Relaxed point defects in Fe5Co6Al (Immm)

Each is one defect in a periodic cell, named by the atoms that it adds and removes. Nearby atoms may have rearranged, and its site needn't be the most stable one. Unless it was free, the lattice is the bulk crystal's, which may come from another functional.

One interstitial H atom (Al5Co30Fe25H, net moment 124.5 μB), relaxed in r2SCAN with the lattice free:
61
Lattice="6.0287 -2.8474 6.0359 8.0404 5.6997 0.0002 -28.1381 -5.7042 -0.0003" pbc="T T T"
Fe -8.044 -0.005 0
Fe -4 -0.021 0.012
Al -4.005 2.864 0.01
Co -6.047 1.394 0.054
Fe -22.108 -5.702 2.012
Co -20.096 -4.302 2.027
Co -16.073 -4.296 2.034
Fe -18.08 -2.857 1.973
Fe -14.066 -2.844 1.994
Fe -10.05 -2.845 1.982
Co -16.075 -1.406 2.035
Co -12.057 -1.403 2.037
Co -8.037 -1.408 2.035
Co -4.017 -1.407 2.035
Fe -10.045 -0.002 2.013
Fe -6.028 -0.006 2.025
Fe -2.01 0.002 2.011
Fe 2.015 0.008 2.004
Co -4.018 1.407 2.035
Co 0 1.416 2.027
Co 4.023 1.41 2.034
Fe 2.014 2.852 1.984
Fe 6.03 2.851 1.98
Co 8.043 4.295 2.028
Co -22.105 -7.142 3.993
Fe -20.095 -5.707 4.042
Fe -16.075 -5.702 4.042
Co -18.082 -4.261 3.988
Co -14.064 -4.258 3.994
Co -10.055 -4.247 3.989
Fe -16.065 -2.857 4.01
Fe -12.06 -2.846 4.013
Fe -8.037 -2.841 4.013
Fe -4.018 -2.849 4.011
Co -10.047 -1.443 3.991
Co -6.026 -1.446 3.993
Co -2.014 -1.442 3.991
Co 2.067 -1.438 3.971
Fe -4.018 0.001 4.043
Fe 4.028 0.006 4.041
Fe -0.03 0.073 4.011
Co 2.013 1.446 3.99
Co 6.028 1.441 3.989
Fe 8.015 2.785 3.983
H 0.579 -1.434 4.6
Co -20.098 -7.158 6.03
Co -16.077 -7.16 6.031
Al -18.086 -5.703 6.03
Al -14.065 -5.702 6.029
Al -10.055 -5.692 6.033
Co -12.058 -4.236 6.029
Co -8.04 -4.236 6.033
Co -4.017 -4.235 6.029
Fe -6.027 -2.851 6.028
Fe -14.066 -2.849 6.029
Fe -10.049 -2.845 6.031
Co -4.018 -1.462 6.029
Co 4.021 -1.457 6.029
Al 6.031 0.005 6.028
Co 8.042 1.462 6.034
Co 12.064 1.462 6.03

Cu in place of one Fe atom (Al8Co48CuFe39, net moment 192.3 μB), relaxed in r2SCAN:
96
Lattice="-8.0304 5.6782 0 16.0607 0 0 0 0 -12.0565" pbc="T T T"
Fe 8.031 0 -12.054
Fe 12.045 0 -12.054
Co 10.038 1.382 -12.053
Al -4.014 2.841 -12.053
Al -0.001 2.837 -12.053
Al 4.016 2.837 -12.053
Al 8.029 2.841 -12.053
Co 2.008 4.296 -12.053
Fe 0.029 0 -12.025
Fe 3.986 0 -12.025
Fe -2.008 2.839 -10.07
Fe 2.008 2.795 -10.075
Fe 6.023 2.839 -10.07
Fe 10.038 2.883 -10.075
Cu 2.008 0 -10.039
Fe 6.023 0 -10.041
Fe 10.038 0 -10.041
Fe 14.053 0 -10.041
Co -0.037 1.425 -10.018
Co 4.052 1.425 -10.018
Co 8.034 1.397 -10.017
Co 12.042 1.397 -10.017
Co -3.978 4.253 -10.018
Co 0.004 4.281 -10.017
Co 4.011 4.281 -10.017
Co 7.993 4.253 -10.018
Co -2.009 1.438 -8.062
Co 6.024 1.438 -8.062
Co 10.038 1.436 -8.068
Co -2.006 4.24 -8.062
Co 2.008 4.242 -8.068
Co 6.021 4.24 -8.062
Fe 0.03 0 -8.042
Fe 3.985 0 -8.042
Fe 8.03 0 -8.014
Fe 12.046 0 -8.014
Co 2.008 1.468 -8.029
Fe -4.015 2.84 -8.047
Fe 0 2.838 -8.047
Fe 4.015 2.838 -8.047
Fe 8.03 2.84 -8.047
Co 10.038 4.21 -8.029
Al 2.008 0 -6.032
Al 6.02 0 -6.032
Al 10.038 0 -6.03
Al 14.056 0 -6.032
Co -0.004 1.456 -6.027
Co 4.019 1.456 -6.027
Co 8.029 1.455 -6.027
Co 12.046 1.455 -6.027
Fe -2.008 2.839 -6.03
Fe 2.008 2.837 -6.037
Fe 6.023 2.839 -6.03
Fe 10.038 2.842 -6.037
Co -4.011 4.222 -6.027
Co -0.001 4.224 -6.027
Co 4.016 4.224 -6.027
Co 8.026 4.222 -6.027
Fe -0.001 0 -4.046
Fe 4.017 0 -4.046
Fe 8.03 0 -4.043
Fe 12.046 0 -4.043
Co -2.009 1.439 -3.991
Co 2.008 1.438 -3.993
Co 6.024 1.439 -3.991
Co 10.038 1.437 -3.99
Fe -4.018 2.841 -4.012
Fe 0.003 2.837 -4.012
Fe 4.012 2.837 -4.012
Fe 8.033 2.841 -4.012
Co -2.006 4.24 -3.991
Co 2.008 4.241 -3.99
Co 6.022 4.24 -3.991
Co 10.038 4.24 -3.993
Fe 2.008 0 -2.016
Fe 6.019 0 -2.011
Fe 10.038 0 -2.014
Fe 14.057 0 -2.011
Co -0.003 1.398 -2.04
Co 4.018 1.398 -2.04
Co 8.03 1.401 -2.037
Co 12.046 1.401 -2.037
Fe -2.008 2.839 -1.984
Fe 2.008 2.835 -1.979
Fe 6.023 2.839 -1.984
Fe 10.038 2.843 -1.979
Co -4.012 4.28 -2.04
Co 0 4.278 -2.037
Co 4.015 4.278 -2.037
Co 8.028 4.28 -2.04
Co 2.008 1.405 -0.041
Co 6.025 1.38 -0.004
Co 14.051 1.38 -0.004
Co -6.023 4.273 -0.041
Co -2.005 4.298 -0.004
Co 6.02 4.298 -0.004

Cu in place of one Co atom (Al8Co47CuFe40, net moment 195.7 μB), relaxed in r2SCAN:
96
Lattice="-8.0304 5.6782 0 16.0607 0 0 0 0 -12.0565" pbc="T T T"
Fe 4.018 0.001 -12.054
Fe 8.033 0.002 -12.054
Fe 12.048 0.001 -12.054
Co 2.01 1.381 -12.053
Co 6.026 1.385 -12.055
Co 10.04 1.385 -12.055
Co 14.056 1.381 -12.052
Al 8.033 2.841 -12.053
Cu 0.003 1.428 -10.061
Fe 6.025 2.841 -10.068
Fe 10.04 2.84 -10.068
Fe -2.025 2.852 -10.067
Fe 2.03 2.852 -10.067
Fe 6.026 0.003 -10.038
Fe 10.04 0.003 -10.038
Co 4.022 1.402 -10.017
Co 8.033 1.403 -10.018
Co 12.044 1.403 -10.016
Co -4.013 4.278 -10.018
Co 0.002 4.276 -10.015
Co 4.018 4.278 -10.018
Co 8.033 4.293 -10.019
Fe -6.01 5.673 -10.041
Fe 6.016 5.674 -10.04
Co -1.996 1.44 -8.072
Co 2.001 1.44 -8.072
Co 6.026 1.439 -8.063
Co 10.04 1.439 -8.063
Co -2.007 4.244 -8.06
Co 2.012 4.244 -8.06
Co 6.025 4.24 -8.062
Co 10.041 4.24 -8.062
Fe 4.017 0.002 -8.012
Fe 8.033 0.002 -8.012
Fe 12.049 0.001 -8.013
Fe -4.014 2.84 -8.041
Fe 0.002 2.849 -8.033
Fe 4.019 2.84 -8.041
Fe 8.033 2.841 -8.043
Fe 8.033 5.674 -8.004
Al 2.009 0.002 -6.028
Al 6.024 0.002 -6.026
Al 10.042 0.002 -6.026
Al 14.057 0.002 -6.028
Co 0.002 1.457 -6.023
Co 4.016 1.456 -6.028
Co 8.033 1.456 -6.027
Co 12.05 1.456 -6.027
Fe -2.005 2.841 -6.026
Fe 2.01 2.841 -6.026
Fe 6.025 2.84 -6.027
Fe 10.041 2.84 -6.027
Co -4.013 4.225 -6.026
Co 0.003 4.228 -6.022
Co 4.018 4.225 -6.026
Co 8.033 4.222 -6.024
Fe 0.003 0 -4.042
Fe 4.017 0.001 -4.041
Fe 8.033 0.003 -4.04
Fe 12.049 0.001 -4.041
Co -2.005 1.439 -3.99
Co 2.01 1.439 -3.99
Co 6.025 1.439 -3.99
Co 10.041 1.439 -3.99
Fe -4.012 2.84 -4.012
Fe 0.003 2.84 -4.011
Fe 4.018 2.84 -4.011
Fe 8.033 2.838 -4.013
Co -2.005 4.241 -3.989
Co 2.01 4.242 -3.989
Co 6.025 4.241 -3.99
Co 10.041 4.241 -3.991
Fe 6.025 0.002 -2.014
Fe 10.041 0.002 -2.014
Co 0.002 1.401 -2.037
Co 4.017 1.402 -2.036
Co 8.033 1.402 -2.035
Co 12.049 1.402 -2.036
Fe -2.005 2.84 -1.985
Fe 2.01 2.839 -1.985
Fe 6.025 2.839 -1.986
Fe 10.041 2.839 -1.986
Co -4.012 4.277 -2.036
Co 0.003 4.281 -2.038
Co 4.017 4.277 -2.036
Co 8.033 4.273 -2.04
Fe -6.018 5.677 -2.016
Fe 6.024 5.677 -2.016
Al -4.011 2.838 0.001
Al 0.003 2.849 -0.013
Al 4.017 2.838 0.001
Co -6.017 4.291 0
Co -2.005 4.296 0
Co 2.011 4.296 0
Co 6.022 4.291 0
Fe 8.033 5.662 -0.018

Cu in place of one Al atom (Al7Co48CuFe40, net moment 196.9 μB), relaxed in r2SCAN:
96
Lattice="-8.0304 5.6782 0 16.0607 0 0 0 0 -12.0565" pbc="T T T"
Fe -2.008 2.839 -10.069
Fe 2.008 2.835 -10.066
Fe 6.023 2.839 -10.069
Fe 10.038 2.843 -10.066
Fe 2.008 0 -10.033
Fe 6.02 0 -10.037
Fe 10.038 0 -10.04
Fe 14.056 0 -10.037
Co -0.003 1.399 -10.02
Co 4.018 1.399 -10.02
Co 8.03 1.4 -10.019
Co 12.046 1.4 -10.019
Co -4.013 4.279 -10.02
Co 0 4.278 -10.019
Co 4.015 4.278 -10.019
Co 8.028 4.279 -10.02
Co -2.009 1.438 -8.069
Co 2.008 1.446 -8.078
Co 6.024 1.438 -8.069
Co 10.038 1.437 -8.065
Co -2.007 4.24 -8.069
Co 2.008 4.241 -8.065
Co 6.022 4.24 -8.069
Co 10.038 4.232 -8.078
Fe 0.017 0 -7.992
Fe 3.998 0 -7.992
Fe 8.031 0 -8.012
Fe 12.045 0 -8.012
Fe -4.017 2.843 -8.04
Fe 0.002 2.835 -8.04
Fe 4.014 2.835 -8.04
Fe 8.032 2.843 -8.04
Cu 2.008 0 -6.028
Al 6.023 0 -6.028
Al 10.038 0 -6.028
Al 14.053 0 -6.028
Co -0.01 1.463 -6.028
Co 4.025 1.463 -6.028
Co 8.031 1.453 -6.028
Co 12.045 1.453 -6.028
Fe -2.008 2.839 -6.028
Fe 2.008 2.814 -6.028
Fe 6.023 2.839 -6.028
Fe 10.038 2.864 -6.028
Co -4.005 4.215 -6.028
Co 0.001 4.225 -6.028
Co 4.014 4.225 -6.028
Co 8.02 4.215 -6.028
Fe 0.017 0 -4.064
Fe 3.998 0 -4.064
Fe 8.031 0 -4.044
Fe 12.045 0 -4.044
Co -2.009 1.438 -3.988
Co 2.008 1.446 -3.979
Co 6.024 1.438 -3.988
Co 10.038 1.437 -3.992
Fe -4.017 2.843 -4.017
Fe 0.002 2.835 -4.017
Fe 4.014 2.835 -4.017
Fe 8.032 2.843 -4.017
Co -2.007 4.24 -3.988
Co 2.008 4.241 -3.992
Co 6.022 4.24 -3.988
Co 10.038 4.232 -3.979
Fe 2.008 0 -2.024
Fe 6.02 0 -2.019
Fe 10.038 0 -2.017
Fe 14.056 0 -2.019
Co -0.003 1.399 -2.037
Co 4.018 1.399 -2.037
Co 8.03 1.4 -2.037
Co 12.046 1.4 -2.037
Fe -2.008 2.839 -1.987
Fe 2.008 2.835 -1.99
Fe 6.023 2.839 -1.987
Fe 10.038 2.843 -1.99
Co -4.013 4.279 -2.037
Co 0 4.278 -2.037
Co 4.015 4.278 -2.037
Co 8.028 4.279 -2.037
Fe 0.001 0 0
Fe 4.014 0 0
Fe 8.03 0 0
Fe 12.046 0 0
Co 2.008 1.382 0
Co 6.023 1.384 0
Co 10.038 1.383 0
Co 14.053 1.384 0
Al -4.017 2.84 0
Al 0.002 2.839 0
Al 4.013 2.839 0
Al 8.032 2.84 0
Co -6.023 4.297 0
Co -2.007 4.294 0
Co 2.008 4.296 0
Co 6.022 4.294 0
